Relaxed structures from a DFT study of interstitial H near the interface of HfO2/SiO2 on Si(110)

They can include metastable forms and reference structures, such as a clean host or a free molecule. Learned potentials proposed many of the starting structures, and made any amorphous part.

A periodic cell (H9Hf68O260Si244, charge -1), relaxed in HSE06:
581
Lattice="10.8885 11.549 0 -10.8885 11.549 0 -0.6497 0.8591 35.8661" pbc="T T T"
Si 6.517 7.975 0
Si 2.422 5.856 0.195
Si 2.395 17.404 0.196
Si -2.868 5.992 0.301
Si 1.191 7.905 0.33
Si -4.168 7.975 0.283
Si -8.338 9.859 0.267
Si 2.561 9.857 0.264
Si 7.847 9.932 0.32
Si -2.942 17.663 0.286
Si 1.177 19.459 0.34
Si -2.981 10.045 0.355
Si 6.776 15.492 0.37
Si -4.109 15.557 0.353
Si -4.376 11.944 0.54
Si 6.51 11.881 0.529
Si -2.78 13.626 0.531
Si 8.102 13.563 0.541
Si -8.302 13.679 0.481
Si 2.593 13.683 0.488
Si 1.123 3.947 0.559
Si -9.658 11.765 0.578
Si 1.243 11.767 0.574
Si 1.114 15.487 0.566
Si 3.962 5.993 2.084
Si 5.388 7.91 2.089
Si 3.932 17.507 2.093
Si -5.58 7.905 2.197
Si -6.991 9.799 2.234
Si 3.92 9.764 2.225
Si -1.578 21.4 2.241
Si -1.541 5.977 2.285
Si -0.158 7.916 2.29
Si -1.549 9.853 2.277
Si -5.532 15.622 2.269
Si 5.356 15.61 2.282
Si -1.574 17.53 2.252
Si -0.185 19.465 2.289
Si -1.442 2.089 2.432
Si 5.18 11.742 2.402
Si -5.704 11.758 2.409
Si -6.952 13.731 2.386
Si -1.444 13.654 2.43
Si 3.94 13.717 2.391
Si -0.125 0.154 2.466
Si -0.19 4.05 2.457
Si -0.119 11.725 2.459
Si -0.201 15.621 2.462
Si 2.609 5.99 4.104
Si 6.601 7.891 4.134
Si 2.59 17.536 4.118
Si -2.877 5.993 4.214
Si -4.264 7.891 4.169
Si 1.201 7.889 4.212
Si -8.321 9.792 4.201
Si -2.891 9.809 4.213
Si 2.584 9.788 4.189
Si 7.996 9.794 4.196
Si -4.242 11.737 4.245
Si 6.645 11.723 4.237
Si -4.225 15.629 4.222
Si 6.667 15.616 4.23
Si -2.88 17.556 4.201
Si 1.186 19.439 4.202
Si 1.219 4.095 4.309
Si -9.635 11.736 4.308
Si 1.259 11.726 4.306
Si -8.342 13.707 4.272
Si -2.903 13.675 4.261
Si 2.545 13.705 4.273
Si 7.985 13.66 4.262
Si 1.211 15.635 4.31
Si -1.523 5.986 6.139
Si 3.92 5.982 6.09
Si -5.606 7.889 6.099
Si -0.144 7.892 6.146
Si 5.291 7.889 6.088
Si -6.95 9.812 6.125
Si -1.523 9.809 6.142
Si 3.941 9.807 6.123
Si -5.607 11.748 6.146
Si 5.284 11.743 6.142
Si -5.598 15.614 6.129
Si 5.287 15.609 6.133
Si -1.531 17.536 6.13
Si 3.917 17.526 6.092
Si -0.149 19.441 6.144
Si -1.531 21.356 6.13
Si -1.517 2.127 6.176
Si -0.161 4.066 6.217
Si -0.162 11.741 6.156
Si 10.722 11.737 6.158
Si -6.948 13.689 6.156
Si -1.517 13.678 6.176
Si 3.94 13.68 6.156
Si -0.165 15.619 6.219
Si -2.898 5.982 8.039
Si -4.275 7.889 8.028
Si 6.609 7.889 8.024
Si -9.66 11.744 8.024
Si 1.23 11.743 8.025
Si -2.897 17.534 8.036
Si 1.213 4.051 8.136
Si 2.583 5.965 8.058
Si 1.233 7.903 8.056
Si -8.304 9.822 8.06
Si -2.911 9.809 8.058
Si 2.588 9.822 8.058
Si 7.978 9.806 8.053
Si 6.635 11.75 8.059
Si -4.253 11.753 8.061
Si -8.313 13.681 8.069
Si -2.886 13.68 8.101
Si 2.576 13.681 8.07
Si 8.002 13.678 8.101
Si -4.248 15.602 8.055
Si 1.211 15.599 8.136
Si 6.64 15.599 8.058
Si 2.58 17.514 8.061
Si 1.23 19.452 8.053
Si -1.472 5.997 9.899
Si -5.641 7.886 9.948
Si 5.249 7.886 9.947
Si -0.189 11.729 9.861
Si -1.473 17.547 9.897
Si -0.189 23.277 9.861
Si -1.482 2.123 10.008
Si 3.916 5.932 10.025
Si -0.135 7.917 9.96
Si -6.978 9.826 10.024
Si -1.533 9.816 9.966
Si 3.911 9.825 10.023
Si -5.621 11.753 9.97
Si 5.269 11.752 9.969
Si -6.995 13.687 10.017
Si -1.482 13.672 10.008
Si 3.894 13.685 10.018
Si -5.581 15.578 9.996
Si 5.307 15.577 9.998
Si 3.915 17.481 10.025
Si -0.136 19.466 9.959
Si -1.534 21.365 9.963
Si -0.16 4.071 10.064
Si -0.16 15.621 10.065
Si -9.766 11.732 11.746
Si 1.122 11.732 11.746
Si -2.802 5.999 11.786
Si -4.186 7.879 11.773
Si 6.703 7.879 11.774
Si -4.22 11.77 11.843
Si 6.669 11.769 11.842
Si -8.519 13.717 11.845
Si 2.369 13.717 11.846
Si -4.034 15.573 11.793
Si 6.855 15.573 11.794
Si -2.801 17.549 11.785
Si 1.243 7.865 11.869
Si -2.857 9.825 11.924
Si 8.033 9.825 11.922
Si 1.242 19.415 11.868
Si 2.545 5.938 11.979
Si -8.371 9.842 11.958
Si 2.518 9.842 11.957
Si -2.784 13.608 11.969
Si 8.105 13.607 11.969
Si 2.544 17.488 11.98
Si 1.03 4.068 12.118
Si 1.03 15.617 12.119
Si -5.514 15.651 13.519
Si 5.375 15.651 13.519
Si -5.736 11.982 13.594
Si 5.153 11.981 13.593
Si -7.049 13.893 13.589
Si 3.84 13.892 13.59
Si -5.507 8.007 13.669
Si 5.382 8.007 13.67
Si -6.795 9.921 13.729
Si 4.094 9.921 13.728
Si -0.139 11.71 13.689
Si -0.138 23.259 13.689
Si -1.61 5.991 13.788
Si 4.072 6.005 13.789
Si -0.084 7.781 13.771
Si -1.406 9.686 13.823
Si -1.61 17.54 13.787
Si 4.072 17.553 13.789
Si -0.083 19.33 13.771
Si -1.405 21.235 13.823
Si -1.672 1.897 14.097
Si -0.45 3.988 14.133
Si -1.673 13.446 14.097
Si -0.45 15.537 14.133
O -9.668 11.86 14.667
O 1.219 11.859 14.667
H -5.02 12.229 14.847
H 5.869 12.227 14.846
H -2.597 6.201 14.884
H -2.597 17.75 14.883
O -4.545 8.338 14.96
O 6.342 8.338 14.961
O -7.591 14.332 15.119
O 3.298 14.331 15.119
O 0.818 7.797 15.18
O -5.253 15.509 15.188
O 5.636 15.509 15.189
O 0.819 19.346 15.179
O 3.512 5.476 15.281
O -2.147 9.334 15.262
O 3.512 17.025 15.282
O -2.147 20.883 15.262
O -7.043 9.707 15.357
O 3.844 9.707 15.356
O -2.642 13.025 15.394
O 8.247 13.025 15.394
O 0.232 4.226 15.647
O 0.231 15.775 15.648
Si -6.776 15.584 15.832
Si 4.113 15.583 15.833
Si -3.62 9.232 15.924
Si 7.269 9.232 15.925
O -4.039 10.793 16.111
O 6.85 10.793 16.111
Si -9.645 11.529 16.233
Si 1.242 11.529 16.233
O 0.419 10.146 16.375
O 0.42 21.695 16.373
Si 0.91 8.617 16.557
Si -3.268 12.137 16.62
Si 7.621 12.137 16.62
Si 0.911 20.166 16.556
Si -7.456 9.902 16.881
Si 3.431 9.902 16.881
O -8.203 11.341 16.921
O 2.684 11.34 16.921
O -10.386 12.687 17.015
O 0.502 12.689 17.014
Si -0.147 4.495 17.182
O 2.406 8.671 17.172
Si -0.147 16.043 17.182
O 2.406 20.22 17.173
O -1.503 5.374 17.349
O -3.701 8.498 17.346
O 7.188 8.498 17.346
O -1.504 16.923 17.349
O -6.838 15.471 17.422
O 4.051 15.471 17.423
O -4.346 12.97 17.523
O 6.542 12.971 17.523
O -2.099 11.655 17.636
O 8.79 11.656 17.636
O -0.057 8.024 17.678
O -0.057 19.574 17.677
O -0.476 3.16 18.024
O 1.037 5.252 17.987
O -0.477 14.708 18.025
O 1.037 16.801 17.986
O -6.378 9.912 18.088
O 4.51 9.912 18.087
Si 0.477 1.928 18.395
Si 0.476 13.477 18.396
O -3.842 5.892 18.641
O -3.842 17.441 18.641
Si -2.253 5.756 18.704
Si -2.254 17.305 18.703
O -8.957 13.865 19.003
O 1.931 13.865 19.003
Si -4.368 13.358 19.104
Si 6.52 13.358 19.103
O -1.909 7.331 19.154
Hf -4.034 7.945 19.173
Si -0.411 8.002 19.23
O -1.909 18.88 19.153
Hf -4.035 19.494 19.173
Si -0.411 19.551 19.229
O -3.583 14.724 19.34
O 7.306 14.724 19.34
Hf -7.235 15.267 19.336
Hf 3.653 15.267 19.336
Hf -1.765 11.137 19.488
Hf 9.124 11.138 19.488
O -0.105 1.018 19.638
Si 1.236 5.538 19.589
Si -6.663 9.49 19.648
Si 4.225 9.489 19.647
O -0.105 12.566 19.638
Si 1.236 17.087 19.589
O -6.114 7.915 19.667
O 4.774 7.915 19.666
O -5.875 13.611 19.745
O 5.014 13.61 19.745
O 2.821 5.565 19.816
O 2.821 17.114 19.816
O -3.168 9.629 19.877
O 7.721 9.63 19.876
O 0.58 6.98 19.981
O -0.512 9.441 19.963
O -3.619 12.171 19.966
O 7.27 12.171 19.965
O 0.58 18.53 19.98
O -0.511 20.99 19.962
O -1.9 4.992 20.086
O -8.15 9.809 20.132
O 2.738 9.809 20.133
O -1.901 16.542 20.086
O 0.564 4.369 20.472
O 0.563 15.919 20.472
O -5.876 16.341 20.498
O 5.013 16.342 20.499
Hf -3.9 4.56 20.721
O -5.647 10.139 20.718
O 5.242 10.138 20.715
Hf -3.901 16.109 20.721
O -4.191 6.73 21.011
O -4.193 18.279 21.011
Hf -9.277 13.017 21.067
Hf 1.611 13.014 21.067
O -7.887 14.5 21.123
O 3.001 14.499 21.123
Hf 4.489 6.651 21.42
Hf 4.49 18.201 21.42
O -1.852 11.294 21.527
O 9.036 11.293 21.527
Hf -3.973 10.772 21.596
Hf 6.916 10.771 21.593
O -7.717 12.036 21.795
O 3.172 12.035 21.796
Hf -0.798 4.665 21.922
Hf -0.799 16.218 21.922
O 3.088 7.973 22.022
O -10.167 11.205 21.985
O 0.722 11.204 21.985
Hf -6.3 13.657 21.979
Hf 4.589 13.656 21.978
O 3.091 19.524 22.023
O -1.346 7.46 22.102
Hf -8.403 10.003 22.142
Hf 2.486 10.002 22.143
O -4.503 14.619 22.06
O 6.386 14.618 22.059
O -1.347 19.006 22.101
Hf -0.897 9.443 22.232
Hf -0.898 20.99 22.23
O -2.817 5.036 22.515
O -2.819 16.586 22.516
O -3.099 9.22 22.594
O -5.234 12.01 22.625
O 5.656 12.008 22.624
O -3.099 20.767 22.591
O -1.445 2.888 22.701
O -1.444 14.442 22.703
O 1.012 2.163 22.819
O 3.396 5.585 22.791
Hf -3.157 7.131 22.809
O 1.011 13.711 22.818
O 3.396 17.135 22.79
Hf -3.159 18.68 22.809
O 0.947 8.788 22.942
O 0.947 20.337 22.939
O 0.514 5.557 22.982
O 0.516 17.107 22.981
O -5.284 7.403 23.102
O 5.603 7.403 23.103
Hf -0.753 12.436 23.236
Hf 10.138 12.434 23.237
Hf 1.778 6.982 23.448
Hf 1.779 18.532 23.448
O -7.137 14.448 23.717
O 3.752 14.448 23.716
O -7.108 10.022 23.762
O 3.781 10.019 23.763
Hf -3.318 14.459 23.752
Hf 7.571 14.456 23.75
O -1.096 10.502 23.892
O -2.661 12.535 23.875
O 8.23 12.531 23.878
O -1.095 22.048 23.89
O -4.919 16.236 24.455
O 5.969 16.235 24.453
Hf -6.883 16.397 24.534
Hf 4.005 16.396 24.531
Hf -6.014 8.493 24.625
Hf 4.876 8.491 24.629
O -4.613 10.125 24.631
O 6.277 10.123 24.631
Hf -5.926 11.679 24.578
Hf 4.964 11.676 24.576
O -2.562 6.713 24.748
Hf -8.98 13.851 24.738
Hf 1.908 13.85 24.736
O -2.563 18.266 24.749
O 3.33 7.113 24.828
O -4.842 13.421 24.801
O 6.047 13.419 24.798
O 3.33 18.664 24.829
O -10.692 12.706 25.007
O 0.194 12.709 25.006
O 2.086 4.281 25.27
O -7.761 12.331 25.257
O 3.127 12.329 25.253
O 2.085 15.831 25.267
O 0.69 6.801 25.357
Hf -2.618 10.529 25.41
Hf 8.273 10.534 25.409
O 0.689 18.352 25.355
O -2.949 3.52 25.647
O -2.949 15.07 25.649
Hf -3.75 5.446 26.014
O -5.031 7.088 26
O -1.216 9.183 25.981
Hf -3.749 16.997 26.017
O -5.033 18.637 26.003
O -1.212 20.74 25.985
Hf -1.093 7.313 26.113
Hf -1.093 18.868 26.113
O -1.989 12.013 26.464
O 8.902 12.017 26.466
O -6.388 9.231 26.597
O 4.5 9.232 26.6
O -5.644 11.809 26.638
O 5.246 11.809 26.635
O 3.888 5.42 26.659
Hf -4.46 13.9 26.746
Hf 6.429 13.898 26.743
O 3.888 16.967 26.655
Hf 1.751 5.681 26.812
Hf 1.749 17.231 26.808
O -9.291 13.603 26.886
O 1.599 13.603 26.882
Hf -0.097 12.076 27.048
O -3.535 9.86 27.08
O 7.355 9.865 27.077
Hf -10.985 12.075 27.052
O -6.489 14.119 27.209
O 4.4 14.117 27.208
O -2.309 6.128 27.324
O -2.307 17.682 27.323
O -9.157 10.838 27.377
O 1.728 10.84 27.376
Hf -7.643 12.354 27.416
Hf 3.245 12.352 27.412
O -4.666 15.828 27.411
O 6.221 15.827 27.409
Hf -6.436 7.34 27.466
Hf 4.455 7.341 27.473
O 0.143 4.678 27.575
O 2.442 7.547 27.612
O 0.143 16.227 27.571
O 2.442 19.096 27.609
Hf -5.181 10.21 27.922
Hf 5.71 10.21 27.924
O -0.129 7.415 27.974
O -0.125 18.966 27.971
Hf 1.107 9.041 28.275
Hf 1.111 20.592 28.277
Hf -6.493 15.741 28.438
Hf 4.394 15.739 28.434
O -0.427 1.766 28.479
O 2.456 4.558 28.477
O -0.505 10.458 28.482
O -4.064 13.187 28.511
O 6.838 13.187 28.505
O -0.429 13.316 28.474
O 2.455 16.108 28.473
O -0.498 22.01 28.487
Hf 1.032 3.052 28.708
Hf 1.032 14.602 28.703
O -5.551 8.506 28.94
O 5.353 8.504 28.939
Hf -1.127 5.676 28.986
O -6.607 11.441 29.015
O 4.28 11.44 29.01
Hf -1.123 17.226 28.985
O -5.991 17.617 29.04
O 4.896 17.616 29.035
O -8.263 13.383 29.267
O 2.626 13.384 29.261
O -2.64 4.624 29.732
O -2.851 11.299 29.66
O 8.044 11.302 29.669
O -2.635 16.173 29.729
Si -1.383 10.653 29.842
Si -1.38 22.195 29.847
Si -3.582 12.711 29.964
Si 7.312 12.714 29.962
O 0.183 4.344 30.137
O 1.712 8.957 30.081
O 0.188 15.894 30.134
O 1.729 20.505 30.08
O -6.219 14.845 30.33
O 4.665 14.85 30.33
O -1.682 20.726 30.337
O -1.677 9.192 30.361
O -1.176 6.759 30.635
Hf -5.541 7.225 30.647
Hf -6.791 12.692 30.598
Hf 4.093 12.693 30.592
O -2.561 13.747 30.632
O 8.331 13.749 30.637
O -1.152 18.303 30.635
Hf 5.357 7.224 30.654
O -0.484 11.507 30.866
O -4.866 12.458 30.899
O 6.021 12.467 30.888
O -0.477 23.034 30.882
O -3.68 7.575 31.046
O -3.661 19.089 31.037
Si -2.725 3.748 31.078
Si -2.723 15.297 31.073
Si -2.117 7.917 31.22
Si -2.105 19.457 31.216
O -6.917 8.388 31.38
O 3.965 8.388 31.352
Si 2.378 8.483 31.498
Si 2.379 20.035 31.505
O 0.402 2.315 31.639
O 0.417 13.872 31.639
Si 0.041 3.899 31.711
Si 0.045 15.454 31.708
Si -5.704 15.597 31.73
Si 5.181 15.596 31.731
O -6.063 17.142 31.709
O 4.827 17.145 31.711
O 1.775 7.042 31.917
O -4.107 15.455 31.876
O 6.779 15.456 31.879
O 1.768 18.6 31.927
O -1.509 4.094 32.111
O -7.592 11.778 32.131
O 3.282 11.782 32.117
Si -11.124 12.445 32.144
Si -0.231 12.456 32.132
O -1.506 15.639 32.106
H 6.285 10.407 32.42
O 1.097 4.657 32.661
O 1.991 9.517 32.66
O 1.093 16.216 32.663
O 1.991 21.073 32.663
O -1.9 8.326 32.767
O -6.46 14.658 32.834
O 4.426 14.658 32.835
O -1.877 19.882 32.754
H 6.111 9.894 32.933
O -1.607 12.67 32.944
O 9.276 12.645 32.953
Si -8.608 11.034 33.148
Si 2.276 11.03 33.14
O -10.02 11.8 33.107
O 0.856 11.787 33.095
Si 1.279 6.192 33.19
Si 1.265 17.751 33.197
O -0.194 6.608 33.668
O -0.205 18.158 33.689
Si -1.309 7.673 34.099
Si -1.319 19.239 34.106
O 2.262 6.404 34.474
Si -1.916 12.707 34.525
Si 8.95 12.657 34.534
Si -6.521 14.62 34.469
Si 4.367 14.604 34.469
O 2.257 17.965 34.48
O -8.145 10.938 34.707
O 2.731 10.956 34.698
O -2.473 6.891 34.897
O -2.707 11.34 34.914
O 8.154 11.301 34.91
O -2.725 14.049 34.946
O -8.064 14.621 34.947
O -2.484 18.489 34.916
H -5.719 8.804 34.957
O -0.618 8.82 35.005
O 5.046 13.238 35.014
O -5.84 13.251 35.017
O 8.158 14.015 34.952
O 2.825 14.623 34.951
O -5.758 15.966 34.959
O 5.134 15.953 34.963
O -0.598 20.388 34.99
O -0.512 1.198 35.248
O -0.492 12.791 35.238
H -0.473 4.633 35.289
H -0.476 16.173 35.291
